Relaxed surfaces of Sc3AlN2 (P63/mmc)

Miller indices refer to the conventional cell with roughly a = 3.2 Å, c = 19.6 Å. A slab's termination, or an adsorbate's site, needn't be the most stable one. Unless it was free, the lattice is the bulk crystal's, which may come from another functional.

A (10-12) slab (8 Al, 16 N and 24 Sc atoms), relaxed in PBEsol with the first 18 atoms held:
48
Lattice="3.173 0 0 0 20.3566 0 0 0 27.7065" pbc="T T F"
N 0 19.658 12.007
Sc 1.587 10.591 12.319
Sc 0 7.953 12.53
Sc 1.587 18.131 12.53
Sc 1.587 5.314 12.742
N 0 16.604 13.053
Sc 1.587 15.245 13.624
N 1.587 8.985 13.771
Al 1.587 2.493 13.853
N 0 6.178 13.935
Al 0 12.671 13.853
Sc 0 20.275 14.083
N 1.587 18.916 14.653
Sc 0 9.849 14.965
Sc 1.587 7.211 15.176
Sc 0 17.389 15.176
Sc 0 4.572 15.388
N 1.587 15.862 15.699
Sc 1.587 6.768 7.643
N 0 7.613 8.621
Sc 0 1.355 8.832
Al 1.587 3.877 8.809
N 1.587 0.061 9.375
Sc 1.587 8.661 10.005
Sc 0 18.885 9.987
Sc 0 6.004 10.151
N 1.587 17.391 10.432
Sc 0 16.048 10.953
N 0 9.631 11.145
Al 0 3.22 11.233
N 1.587 6.934 11.291
Sc 1.587 0.685 11.445
Al 1.587 13.417 11.502
Al 0 1.746 16.205
Sc 0 14.478 16.261
N 0 8.229 16.416
Al 1.587 11.943 16.473
N 1.587 5.532 16.562
Sc 1.587 19.472 16.753
N 0 18.129 17.274
Sc 1.587 9.16 17.556
Sc 0 6.502 17.701
Sc 1.587 16.635 17.719
N 0 15.102 18.332
Al 0 11.286 18.898
Sc 1.587 13.809 18.874
N 1.587 7.55 19.085
Sc 0 8.396 20.063

A (10-18) slab (12 Al, 24 N and 36 Sc atoms), relaxed in PBEsol with the first 26 atoms held:
72
Lattice="3.173 0 0 0 29.4526 0 0 0 25.3127" pbc="T T F"
Sc 1.587 14.013 10.548
Sc 0 5.922 11.107
Sc 0 28.056 11.157
N 1.587 7.374 11.359
N 0 25.92 11.515
Al 0 1.579 11.742
Sc 0 8.942 11.742
Al 0 16.305 11.742
Sc 0 23.668 11.742
N 0 21.416 11.969
N 1.587 10.511 12.125
Sc 0 19.281 12.327
Sc 0 11.962 12.376
Sc 1.587 3.871 12.936
Sc 1.587 26.005 12.986
N 0 5.323 13.188
N 1.587 23.869 13.344
Sc 1.587 6.891 13.571
Al 1.587 14.254 13.571
Sc 1.587 21.617 13.571
Al 1.587 28.98 13.571
N 1.587 19.365 13.798
N 0 8.459 13.953
Sc 1.587 9.911 14.205
Sc 1.587 17.23 14.155
Sc 0 1.82 14.765
Sc 0 2.453 7.463
Sc 0 10.133 7.479
N 1.587 11.49 7.729
N 0 0.513 7.974
Al 0 5.404 8.249
Sc 0 13.015 8.175
Sc 0 27.696 8.209
N 1.587 14.623 8.441
N 0 25.574 8.447
Sc 0 23.579 8.645
Sc 0 15.992 8.689
Al 0 19.647 8.744
Sc 1.587 0.629 9.294
Sc 1.587 7.943 9.267
N 0 9.404 9.477
N 1.587 27.933 9.609
Al 1.587 3.588 9.846
Sc 1.587 10.981 9.932
Sc 1.587 25.735 9.91
N 1.587 23.48 10.048
Al 1.587 17.992 10.18
N 0 12.551 10.272
Sc 1.587 21.355 10.495
Sc 0 23.93 14.818
N 1.587 3.282 15.041
Al 0 27.293 15.133
N 0 21.805 15.264
Sc 0 4.852 15.38
Sc 0 19.55 15.403
Al 0 12.245 15.467
N 0 17.353 15.704
N 1.587 6.429 15.836
Sc 0 7.89 16.046
Sc 0 15.204 16.018
Al 1.587 25.639 16.569
Sc 1.587 29.294 16.624
Sc 1.587 21.706 16.668
N 0 1.21 16.871
N 1.587 19.711 16.866
Sc 1.587 2.818 17.138
Al 1.587 10.429 17.064
Sc 1.587 17.59 17.104
N 1.587 15.32 17.339
N 0 4.343 17.583
Sc 1.587 5.7 17.834
Sc 1.587 13.38 17.85

A (10-17) slab (12 Al, 24 N and 36 Sc atoms), relaxed in PBEsol with the first 26 atoms held:
72
Lattice="3.173 0 0 1.5865 27.4625 0 0 0 26.2912" pbc="T T F"
Sc 3.173 3.145 10.996
N 3.173 0.913 11.373
Sc 1.587 12.859 11.545
Al 1.587 23.261 11.486
N 3.173 14.324 11.699
Sc 1.587 26.269 11.872
Sc 1.587 15.914 11.977
Sc 1.587 5.559 12.082
N 3.173 17.505 12.254
Sc 1.587 18.97 12.409
Al 1.587 8.567 12.467
N 1.587 3.453 12.581
Sc 1.587 1.221 12.957
N 3.173 26.451 13.334
Al 3.173 21.336 13.448
Sc 3.173 10.934 13.506
N 1.587 12.399 13.661
Sc 3.173 24.344 13.833
Sc 3.173 13.989 13.938
Sc 3.173 3.635 14.043
N 1.587 15.58 14.215
Al 3.173 6.643 14.428
Sc 3.173 17.045 14.37
N 3.173 1.528 14.542
Sc 1.587 26.758 14.919
N 1.587 24.526 15.295
N 3.173 4.541 7.707
Sc 1.587 16.85 7.654
N 3.173 18.218 7.818
Sc 3.173 2.688 7.986
Sc 1.587 9.29 8.205
Sc 1.587 19.774 8.167
N 3.173 21.389 8.32
Al 1.587 26.344 8.279
Sc 1.587 22.773 8.467
Al 1.587 12.228 8.729
Sc 1.587 5.192 8.779
N 1.587 7.46 8.867
N 1.587 2.737 9.39
Sc 3.173 14.777 9.579
N 1.587 16.25 9.693
Al 3.173 24.833 9.85
Sc 1.587 0.7 9.95
Sc 3.173 17.856 10.044
Sc 3.173 7.471 10.147
N 1.587 19.45 10.287
Al 3.173 10.503 10.465
Sc 3.173 20.947 10.474
N 3.173 5.389 10.691
Sc 1.587 8.96 15.441
Al 1.587 19.447 15.506
N 3.173 10.458 15.633
Sc 1.587 22.402 15.828
Sc 1.587 12.05 15.872
Sc 1.587 1.711 15.988
Al 1.587 5.047 16.095
N 3.173 13.654 16.223
Sc 1.587 15.125 16.336
N 3.173 27.091 16.573
Sc 3.173 24.854 16.842
Al 3.173 17.664 17.191
N 3.173 22.662 17.345
Sc 3.173 7.134 17.449
N 1.587 8.518 17.597
Al 3.173 3.503 17.655
Sc 3.173 10.133 17.751
Sc 3.173 20.573 17.861
Sc 1.587 27.126 17.971
N 1.587 11.69 18.101
Sc 3.173 13.056 18.263
N 1.587 25.149 18.303
Sc 1.587 23.194 18.771

A (20-23) slab (16 Al, 32 N and 48 Sc atoms), relaxed in PBEsol with the first 51 atoms held:
96
Lattice="3.173 0 0 1.5865 40.0587 0 0 0 28.9687" pbc="T T F"
Sc 3.173 16.374 11.757
Sc 1.587 38.928 11.82
Sc 1.587 21.423 11.883
Sc 1.587 31.39 12.107
Al 1.587 13.82 12.156
N 3.173 10.138 12.317
N 3.173 37.438 12.443
N 3.173 20.105 12.542
Sc 3.173 28.772 12.492
N 1.587 7.347 12.667
Al 3.173 3.664 12.828
Sc 1.587 26.153 12.877
Sc 1.587 36.12 13.101
Sc 1.587 1.111 13.227
Sc 1.587 18.616 13.164
Sc 1.587 11.078 13.451
Al 3.173 33.567 13.5
N 1.587 29.884 13.662
Sc 3.173 8.46 13.837
N 3.173 17.126 13.787
N 1.587 39.852 13.886
N 3.173 27.094 14.011
Sc 1.587 5.841 14.222
Al 1.587 23.411 14.173
Sc 1.587 15.808 14.446
Sc 3.173 38.362 14.509
Sc 3.173 20.857 14.572
Al 3.173 13.255 14.845
Sc 3.173 30.825 14.796
N 1.587 9.572 15.007
N 1.587 36.873 15.132
N 1.587 19.54 15.231
Sc 1.587 28.206 15.181
N 3.173 6.782 15.356
Al 1.587 3.099 15.517
Sc 3.173 25.587 15.566
Sc 3.173 35.555 15.791
Sc 3.173 0.545 15.916
Sc 3.173 18.05 15.853
Sc 3.173 10.513 16.14
Al 1.587 33.001 16.19
N 3.173 29.319 16.351
Sc 1.587 7.894 16.526
N 1.587 16.561 16.476
N 3.173 39.286 16.575
N 1.587 26.528 16.7
Sc 3.173 5.275 16.911
Al 3.173 22.845 16.862
Sc 3.173 15.243 17.135
Sc 1.587 37.797 17.198
Sc 1.587 20.292 17.261
Sc 1.587 27.264 7.694
Sc 1.587 2.2 7.918
Al 3.173 4.711 7.965
N 3.173 0.938 8.523
N 3.173 28.174 8.612
Sc 1.587 7.03 8.934
Al 1.587 24.444 9.038
Sc 3.173 21.914 9.234
Sc 3.173 39.515 9.232
N 1.587 38.048 9.778
N 1.587 20.663 9.861
Sc 1.587 29.31 9.925
N 3.173 7.925 10.002
Al 1.587 4.221 10.238
Sc 3.173 26.666 10.243
Sc 3.173 36.744 10.38
Sc 3.173 1.711 10.551
Sc 3.173 19.157 10.582
N 3.173 30.354 10.998
N 1.587 17.714 11.137
Al 1.587 34.158 11.102
N 1.587 0.35 11.181
Sc 1.587 9.03 11.254
N 1.587 27.67 11.32
Sc 3.173 6.395 11.529
Al 3.173 23.954 11.49
Sc 1.587 30.296 17.436
Al 1.587 12.709 17.53
N 3.173 8.978 17.692
Sc 3.173 27.635 17.749
N 3.173 36.303 17.844
N 3.173 18.951 17.881
N 1.587 6.248 18.023
Sc 1.587 17.508 18.436
Sc 1.587 35.018 18.446
Al 3.173 32.505 18.657
Sc 1.587 9.989 18.774
Sc 3.173 7.351 19.094
N 1.587 28.769 19.055
N 3.173 16 19.156
Sc 1.587 14.748 19.783
Al 3.173 12.214 19.977
Sc 3.173 29.675 19.981
N 1.587 8.46 20.399
Sc 3.173 9.381 21.316

A (10-16) slab (10 Al, 20 N and 30 Sc atoms), relaxed in PBEsol with the first 24 atoms held:
60
Lattice="3.173 0 0 0 25.613 0 0 0 25.065" pbc="T T F"
Sc 1.587 2.914 10.647
Al 1.587 5.943 10.801
Al 0 18.75 10.801
Sc 0 21.778 10.955
N 1.587 0.852 11.306
Sc 0 8.382 11.656
N 1.587 9.855 11.698
Sc 0 11.462 11.853
Sc 1.587 24.268 11.853
N 1.587 13.069 12.007
Sc 0 14.542 12.049
N 1.587 22.072 12.399
Sc 0 1.146 12.75
Al 0 4.174 12.904
Al 1.587 16.981 12.904
Sc 1.587 20.009 13.058
N 0 24.696 13.409
Sc 1.587 6.613 13.759
N 0 8.086 13.801
Sc 1.587 9.693 13.955
Sc 0 22.499 13.955
N 0 11.3 14.11
Sc 1.587 12.773 14.152
N 0 20.303 14.502
Sc 0 12.039 7.474
N 1.587 13.422 7.532
Sc 1.587 1.92 7.766
Sc 0 14.997 7.764
N 1.587 16.61 7.824
Sc 0 18.015 7.862
N 1.587 0.013 8.363
Sc 0 4.614 8.51
Al 0 7.549 8.894
Al 1.587 20.331 8.879
Sc 1.587 23.641 8.853
N 0 2.565 9.143
Sc 1.587 10.135 9.549
N 0 11.614 9.552
Sc 0 0.397 9.792
Sc 1.587 13.23 9.782
N 0 14.837 9.897
Sc 1.587 16.337 9.986
N 0 23.83 10.248
Al 1.587 2.754 14.669
Sc 1.587 25.018 14.816
Al 0 15.21 15.051
Sc 0 18.264 15.153
N 1.587 23.038 15.527
Sc 0 4.932 15.884
N 1.587 6.325 15.926
Sc 0 7.969 15.974
N 1.587 9.519 16.175
Sc 0 10.955 16.249
Al 0 1.354 16.345
Sc 1.587 20.642 16.34
N 1.587 18.362 16.431
Al 1.587 13.641 16.893
Sc 0 23.202 16.93
Sc 1.587 16.59 17.221
N 0 21.383 17.364

A (10-15) slab (10 Al, 20 N and 30 Sc atoms), relaxed in PBEsol with the first 22 atoms held:
60
Lattice="3.173 0 0 1.5865 23.9366 0 0 0 25.5882" pbc="T T F"
N 3.173 16.013 10.812
Sc 1.587 17.627 10.825
N 3.173 19.242 10.838
Sc 1.587 20.713 10.751
Sc 1.587 14.542 10.9
N 3.173 7.011 11.213
Sc 1.587 2.311 11.275
Al 3.173 23.217 11.388
Sc 3.173 4.87 11.95
Al 1.587 10.46 12.513
Sc 1.587 7.43 12.626
N 3.173 2.73 12.687
Sc 3.173 19.135 13.001
Sc 3.173 12.965 13.15
N 1.587 14.436 13.062
Sc 3.173 16.05 13.075
N 1.587 17.664 13.088
Sc 3.173 0.734 13.525
N 1.587 5.433 13.463
Al 1.587 21.64 13.638
Sc 1.587 3.293 14.2
Al 3.173 8.883 14.763
Sc 3.173 7.734 7.566
Sc 1.587 10.478 8.031
Al 1.587 13.443 8.242
N 3.173 5.898 8.352
Sc 3.173 22.203 8.505
Sc 3.173 16.164 8.649
N 1.587 17.603 8.601
N 1.587 20.798 8.587
Sc 3.173 19.164 8.663
N 1.587 8.511 8.882
Sc 3.173 3.971 9.017
Al 3.173 0.667 9.335
Sc 1.587 6.418 9.738
Al 3.173 11.986 10.165
Sc 3.173 9.008 10.339
N 1.587 4.286 10.394
N 1.587 1.121 14.861
Sc 3.173 5.862 14.863
Sc 1.587 17.547 15.249
N 3.173 12.86 15.32
Sc 1.587 14.483 15.299
Sc 1.587 11.36 15.374
N 3.173 16.083 15.359
N 3.173 3.917 15.698
Sc 3.173 23.108 15.746
Al 3.173 20.054 15.929
Sc 3.173 1.65 16.72
Al 1.587 7.55 16.776
N 1.587 23.313 17.007
Sc 1.587 4.246 17.093
N 1.587 11.305 17.548
Sc 3.173 12.933 17.468
N 1.587 14.495 17.541
Sc 3.173 15.928 17.506
Sc 3.173 9.905 17.646
N 1.587 2.449 17.673
Al 1.587 18.661 17.903
Sc 1.587 21.628 17.96

A (10-17) slab (12 Al, 24 N and 36 Sc atoms), relaxed in PBEsol with the first 27 atoms held:
72
Lattice="3.173 0 0 1.5865 27.4625 0 0 0 26.5536" pbc="T T F"
N 3.173 4.763 11.259
Sc 1.587 16.708 11.431
Al 1.587 27.11 11.373
N 3.173 18.173 11.585
Sc 3.173 2.656 11.758
Sc 1.587 19.764 11.863
Sc 1.587 9.409 11.968
N 3.173 21.354 12.14
Sc 1.587 22.819 12.295
Al 1.587 12.417 12.353
N 1.587 7.302 12.467
Sc 1.587 5.07 12.843
N 1.587 2.838 13.22
Al 3.173 25.186 13.334
Sc 3.173 14.783 13.392
N 1.587 16.248 13.547
Sc 1.587 0.731 13.719
Sc 3.173 17.839 13.824
Sc 3.173 7.484 13.929
N 1.587 19.429 14.102
Al 3.173 10.492 14.314
Sc 3.173 20.895 14.256
N 3.173 5.377 14.428
Sc 3.173 3.145 14.805
N 3.173 0.913 15.181
Al 1.587 23.261 15.295
Sc 1.587 12.859 15.353
Sc 1.587 20.7 7.538
N 3.173 22.07 7.705
Sc 3.173 6.41 7.895
Al 3.173 2.898 8.098
Sc 1.587 13.073 8.063
Sc 1.587 23.623 8.058
N 3.173 25.242 8.22
Sc 1.587 26.624 8.364
Al 1.587 16.041 8.606
N 1.587 11.195 8.731
Sc 1.587 9.054 8.932
N 1.587 6.681 9.232
Sc 3.173 18.62 9.461
N 1.587 20.094 9.577
Al 1.587 1.292 9.662
Sc 1.587 4.569 9.846
Sc 3.173 21.7 9.93
Sc 3.173 11.368 10.045
N 1.587 23.296 10.175
Al 3.173 14.338 10.335
Sc 3.173 24.79 10.367
N 3.173 9.225 10.453
Sc 3.173 7.02 10.866
N 3.173 14.333 15.533
Sc 1.587 26.257 15.729
Sc 1.587 15.919 15.764
Sc 1.587 5.571 15.871
Al 1.587 8.907 15.986
N 3.173 17.516 16.108
Sc 1.587 18.987 16.219
N 1.587 3.496 16.452
Sc 1.587 1.273 16.773
Al 3.173 21.513 17.048
N 3.173 26.559 17.211
Sc 3.173 11.005 17.337
Al 3.173 7.357 17.542
N 1.587 12.388 17.494
Sc 3.173 14.01 17.657
Sc 3.173 3.554 17.863
N 1.587 15.563 17.999
Sc 3.173 24.401 18.098
N 3.173 1.616 18.175
Sc 3.173 16.933 18.153
Sc 1.587 26.945 18.632
N 1.587 25.03 19.09
